Relaxed surfaces of CsLaMgTe3 (Cmcm)

Miller indices refer to the conventional cell with roughly a = 4.6 Å, b = 16.6 Å, c = 12.2 Å. A slab's termination, or an adsorbate's site, needn't be the most stable one. Unless it was free, the lattice is the bulk crystal's, which may come from another functional.

A (010) slab (4 Cs, 4 La, 4 Mg and 12 Te atoms), relaxed in r2SCAN+rVV10:
24
Lattice="4.6758 0 0 0 12.3241 0 0 0 33.1645" pbc="T T F"
Cs 0 3.081 8.519
Te 2.338 0.775 10.339
Te 2.338 5.387 10.339
Te 0 9.243 11.375
Mg 2.338 3.081 11.883
La 0 6.211 12.444
La 0 12.275 12.444
Mg 2.338 9.243 12.998
Te 0 3.081 13.469
Te 2.338 6.905 14.533
Te 2.338 11.581 14.533
Cs 2.338 3.081 16.506
Cs 0 9.243 16.659
Te 0 0.743 18.631
Te 0 5.419 18.631
Te 2.338 9.243 19.695
Mg 0 3.081 20.167
La 2.338 0.049 20.72
La 2.338 6.113 20.72
Mg 0 9.243 21.282
Te 2.338 3.081 21.79
Te 0 6.937 22.826
Te 0 11.549 22.826
Cs 2.338 9.243 24.645

A (010) slab (4 Cs, 4 La, 4 Mg and 12 Te atoms), relaxed in r2SCAN+rVV10:
24
Lattice="4.6758 0 0 0 12.3241 0 0 0 32.7157" pbc="T T F"
Cs 0 9.243 8.64
Te 0 0.551 10.12
Te 0 5.611 10.12
Mg 0 3.081 11.251
Te 2.338 9.243 11.391
La 2.338 0.011 12.287
La 2.338 6.151 12.287
Te 2.338 3.081 13.029
Mg 0 9.243 13.057
Te 0 6.876 14.439
Te 0 11.61 14.439
Cs 0 3.081 16.113
Cs 2.338 9.243 16.603
Te 2.338 0.714 18.277
Te 2.338 5.448 18.277
Mg 2.338 3.081 19.659
Te 0 9.243 19.687
La 0 6.173 20.429
La 0 12.313 20.429
Te 0 3.081 21.325
Mg 2.338 9.243 21.465
Te 2.338 6.713 22.596
Te 2.338 11.773 22.596
Cs 2.338 3.081 24.076

A (130) slab (6 Cs, 6 La, 6 Mg and 18 Te atoms), relaxed in r2SCAN+rVV10:
36
Lattice="10.8513 0 0 0 12.3241 0 0 0 26.2352" pbc="T T F"
Mg 6.86 3.081 8.628
Cs 0.261 3.081 8.787
Te 7.96 0.692 9.026
Te 7.96 5.47 9.026
Te 4.112 3.081 9.064
La 5.028 0.013 9.917
La 5.028 6.149 9.917
Cs 9.466 9.243 9.896
Te 1.865 6.799 9.957
Te 1.865 11.687 9.957
Te 5.589 9.243 10.117
Mg 2.861 9.243 10.796
Mg 3.82 3.081 11.903
Cs 8.113 3.081 12.375
Te 1.06 3.081 12.543
Te 4.949 0.77 12.95
Te 4.949 5.392 12.95
La 1.785 0 13.118
La 1.785 6.162 13.118
Te 9.472 6.932 13.286
Te 9.472 11.554 13.286
Te 2.51 9.243 13.692
Cs 6.308 9.243 13.86
Mg 10.6 9.243 14.333
Mg 0.708 3.081 15.439
Te 8.831 3.081 16.118
Te 1.704 0.637 16.278
Cs 4.955 3.081 16.339
Te 1.704 5.525 16.278
La 9.393 6.175 16.318
La 9.393 12.311 16.318
Te 6.461 6.854 17.209
Te 10.309 9.243 17.171
Te 6.461 11.632 17.209
Cs 3.308 9.243 17.448
Mg 7.561 9.243 17.607

A (041) slab (6 Cs, 6 La, 6 Mg and 18 Te atoms), relaxed in r2SCAN+rVV10 with the first 20 atoms held:
36
Lattice="4.6758 0 0 2.3379 26.0017 0 0 0 31.4773" pbc="T T F"
Te 2.338 0.797 13.011
Te 2.338 16.356 13.243
La 2.338 19.593 13.202
Te 2.338 22.829 13.161
Te 4.676 12.387 13.393
Cs 4.676 3.707 14.289
Mg 4.676 16.881 14.805
Te 4.676 7.929 14.89
La 2.338 13.751 15.164
Te 4.676 19.574 15.438
Mg 4.676 10.622 15.523
Cs 4.676 23.796 16.039
Te 4.676 15.116 16.936
La 2.338 7.91 17.126
Te 2.338 11.147 17.085
Te 2.338 4.674 17.168
Te 4.676 0.704 17.317
Cs 2.338 18.026 18.214
Mg 4.676 5.198 18.73
Te 2.338 22.248 18.815
Cs 2.338 21.396 8.491
Te 4.676 24.217 9.511
Te 4.676 19.742 10.899
La 2.338 25.462 11.466
Mg 4.676 22.387 11.629
Cs 2.338 9.676 12.418
La 2.338 1.952 19.139
Te 4.676 7.887 19.35
Mg 2.338 24.912 19.532
Te 4.676 3.482 20.856
La 4.676 22.171 21.098
Te 4.676 25.463 21.054
Te 4.676 18.772 21.191
Cs 2.338 6.233 21.914
Mg 2.338 19.582 22.363
Te 2.338 22.103 23.265
